Relaxed surfaces of Ba4TiIr2O12 (R-3m)

Miller indices refer to the conventional cell with roughly a = 5.7 Å, c = 27.6 Å. A slab's termination, or an adsorbate's site, needn't be the most stable one. Unless it was free, the lattice is the bulk crystal's, which may come from another functional.

A (0001) slab (16 Ba, 8 Ir, 48 O and 4 Ti atoms), relaxed in r2SCAN:
76
Lattice="5.6979 0 0 0 9.8536 0 0 0 32.3076" pbc="T T F"
Ba 0 0.025 8.046
Ba 2.849 4.952 8.046
O 1.35 2.533 8.2
O 4.348 2.533 8.2
O 0 4.868 8.196
O 1.499 7.459 8.2
O 4.199 7.459 8.2
O 2.849 9.795 8.196
Ir 0 3.311 9.185
Ir 2.849 8.238 9.185
Ba 2.849 1.671 10.322
Ba 0 6.598 10.322
O 0 1.639 10.398
O 1.45 4.149 10.4
O 4.248 4.149 10.4
O 2.849 6.566 10.398
O 1.399 9.076 10.4
O 4.299 9.076 10.4
Ti 0 0.03 11.555
Ti 2.849 4.957 11.555
O 1.414 0.845 12.672
O 4.284 0.845 12.672
Ba 0 3.315 12.72
O 2.849 3.331 12.675
O 1.435 5.772 12.672
O 4.263 5.772 12.672
Ba 2.849 8.242 12.72
O 0 8.258 12.675
Ir 2.849 1.675 13.877
Ir 0 6.602 13.877
O 2.849 0.105 14.867
O 1.488 2.459 14.863
O 4.21 2.459 14.863
O 0 5.032 14.867
O 1.361 7.386 14.863
O 4.337 7.386 14.863
Ba 0 0.034 15.185
Ba 2.849 4.961 15.185
Ba 0 3.32 17.123
Ba 2.849 8.247 17.123
O 1.488 0.896 17.445
O 4.21 0.896 17.445
O 2.849 3.249 17.441
O 1.361 5.822 17.445
O 4.337 5.822 17.445
O 0 8.176 17.441
Ir 2.849 1.679 18.431
Ir 0 6.606 18.431
Ba 0 0.04 19.588
O 2.849 0.023 19.633
O 1.414 2.509 19.636
O 4.284 2.509 19.636
O 0 4.95 19.633
Ba 2.849 4.966 19.588
O 1.435 7.436 19.636
O 4.263 7.436 19.636
Ti 0 3.325 20.752
Ti 2.849 8.251 20.752
O 0 1.715 21.91
O 1.399 4.132 21.908
O 4.299 4.132 21.908
O 2.849 6.642 21.91
O 1.45 9.059 21.908
O 4.248 9.059 21.908
Ba 2.849 1.684 21.985
Ba 0 6.61 21.985
Ir 0 0.043 23.122
Ir 2.849 4.97 23.122
O 1.35 0.822 24.108
O 4.348 0.822 24.108
O 2.849 3.413 24.112
O 1.499 5.749 24.108
O 4.199 5.749 24.108
O 0 8.34 24.112
Ba 0 3.33 24.262
Ba 2.849 8.256 24.262
